Relaxed crystal structures

Li2TiO3 (C2/c), relaxed in r2SCAN+U:
{"group": "C2/c", "cell": {"a": 5.057, "b": 8.777, "c": 9.705, "beta": 100.23}, "sites": [["Li", "8f", 0.2392, 0.0796, -0.0005], ["Li", "4d", 0.25, 0.25, 0.5], ["Li", "4e", 0, 0.0843, 0.25], ["Ti", "4e", 0, 0.4172, 0.25], ["Ti", "4e", 0, 0.7495, 0.25], ["O", "8f", 0.1403, 0.263, 0.1365], ["O", "8f", 0.1056, 0.5842, 0.1366], ["O", "8f", 0.139, 0.9059, 0.1342]]}

Li2TiO3 (C2/c), relaxed in r2SCAN+U:
{"group": "C2/c", "cell": {"a": 5.163, "b": 8.572, "c": 5.047, "beta": 112.16}, "sites": [["Ti", "4e", 0, 0.0895, 0.25], ["Li", "4e", 0, 0.4196, 0.25], ["Li", "4e", 0, 0.7433, 0.25], ["O", "4d", 0.25, 0.25, 0.5], ["O", "8f", 0.2774, 0.574, 0.4876]]}

Li2NiTiO4 (P2/c), relaxed in r2SCAN+U:
{"group": "P2/c", "cell": {"a": 5.729, "b": 5.75, "c": 5.14, "beta": 123.75}, "sites": [["Li", "2e", 0, 0.1258, 0.25], ["Li", "2f", 0.5, 0.6289, 0.25], ["Ti", "2e", 0, 0.6421, 0.25], ["Ni", "2f", 0.5, 0.122, 0.25], ["O", "4g", 0.2243, 0.3843, 0.2107], ["O", "4g", 0.2517, 0.867, 0.2688]]}

Li4Ni3Ti2O9 (C2/m), relaxed in r2SCAN+U:
{"group": "C2/m", "cell": {"a": 5.022, "b": 8.893, "c": 7.071, "beta": 90.91}, "sites": [["Li", "8j", 0.6692, 0.3318, 0.333], ["Ni", "2a", 0, 0, 0], ["Ni", "4g", 0, 0.3287, 0], ["Ti", "4i", 0.6749, 0, 0.3357], ["O", "4i", 0.3553, 0, 0.1675], ["O", "8j", 0.3303, 0.3406, 0.173], ["O", "2c", 0, 0, 0.5], ["O", "4h", 0, 0.3542, 0.5]]}

Li4Co3Ti2O9 (C2/m), relaxed in r2SCAN+U:
{"group": "C2/m", "cell": {"a": 5.037, "b": 8.976, "c": 7.148, "beta": 91.01}, "sites": [["Li", "8j", 0.6691, 0.3314, 0.3356], ["Co", "2a", 0, 0, 0], ["Co", "4g", 0, 0.328, 0], ["Ti", "4i", 0.6738, 0, 0.3375], ["O", "4i", 0.3591, 0, 0.1699], ["O", "8j", 0.331, 0.3412, 0.1773], ["O", "2c", 0, 0, 0.5], ["O", "4h", 0, 0.3552, 0.5]]}

Li2Ni2TiO5 (C2/m), relaxed in r2SCAN+U:
{"group": "C2/m", "cell": {"a": 5.052, "b": 8.87, "c": 11.898, "beta": 97.57}, "sites": [["Li", "4g", 0, 0.3339, 0], ["Li", "8j", 0.7962, 0.3321, 0.3998], ["Ni", "4i", 0.3964, 0, 0.2011], ["Ni", "8j", 0.3958, 0.3286, 0.2003], ["Ti", "2a", 0, 0, 0], ["Ti", "4i", 0.7911, 0, 0.4018], ["O", "4i", 0.7143, 0, 0.0979], ["O", "8j", 0.6906, 0.3419, 0.0982], ["O", "4i", 0.0741, 0, 0.3008], ["O", "8j", 0.1027, 0.3403, 0.3041], ["O", "2d", 0, 0.5, 0.5], ["O", "4h", 0, 0.146, 0.5]]}

Li2Ni2TiO5 (C2/m), relaxed in r2SCAN:
{"group": "C2/m", "cell": {"a": 5.042, "b": 8.857, "c": 11.824, "beta": 97.69}, "sites": [["Li", "4g", 0, 0.3336, 0], ["Li", "8j", 0.7973, 0.3318, 0.4004], ["Ni", "4i", 0.3967, 0, 0.201], ["Ni", "8j", 0.3963, 0.329, 0.2001], ["Ti", "2a", 0, 0, 0], ["Ti", "4i", 0.7909, 0, 0.4008], ["O", "4i", 0.7133, 0, 0.0986], ["O", "8j", 0.6916, 0.3414, 0.0983], ["O", "4i", 0.0758, 0, 0.2997], ["O", "8j", 0.1025, 0.3396, 0.3036], ["O", "2d", 0, 0.5, 0.5], ["O", "4h", 0, 0.1462, 0.5]]}

Li2Ni2TiO5 (C2), relaxed in r2SCAN+U:
{"group": "C2", "cell": {"a": 5.125, "b": 8.744, "c": 11.983, "beta": 98.82}, "sites": [["Li", "2a", 0, 0.33, 0], ["Li", "2a", 0, 0.6571, 0], ["Li", "4c", 0.3973, 0.9907, 0.1984], ["Li", "4c", 0.3925, 0.6624, 0.1982], ["Ni", "4c", 0.7933, 0.9924, 0.3967], ["Ni", "4c", 0.8002, 0.3239, 0.3964], ["Ni", "4c", 0.7933, 0.6556, 0.3959], ["Ti", "2a", 0, 0.0053, 0], ["Ti", "4c", 0.3953, 0.3237, 0.196], ["O", "4c", 0.1972, 0.161, 0.0966], ["O", "4c", 0.2243, 0.4844, 0.096], ["O", "4c", 0.1646, 0.838, 0.1015], ["O", "4c", 0.1077, 0.3248, 0.2932], ["O", "4c", 0.5822, 0.4824, 0.2969], ["O", "4c", 0.585, 0.1643, 0.2935], ["O", "2b", 0, 0.4909, 0.5], ["O", "2b", 0, 0.8228, 0.5], ["O", "2b", 0, 0.1578, 0.5]]}

Li2Ni2TiO5 (P-1), relaxed in r2SCAN+U:
{"group": "P-1", "cell": {"a": 5.104, "b": 7.724, "c": 5.093, "alpha": 108.52, "beta": 99.32, "gamma": 71.31}, "sites": [["Li", "2i", 0.7151, 0.0997, 0.4999], ["Li", "2i", 0.089, 0.2991, 0.4924], ["Ni", "1a", 0, 0, 0], ["Ni", "1h", 0.5, 0.5, 0.5], ["Ni", "2i", 0.8039, 0.3995, 0.0016], ["Ti", "2i", 0.3951, 0.2024, -0.0155], ["O", "2i", 0.3622, 0.042, 0.2214], ["O", "2i", 0.732, 0.2503, 0.2364], ["O", "2i", 0.1681, 0.4352, 0.2377], ["O", "2i", 0.5478, 0.654, 0.2405], ["O", "2i", 0.9314, 0.8451, 0.2346]]}
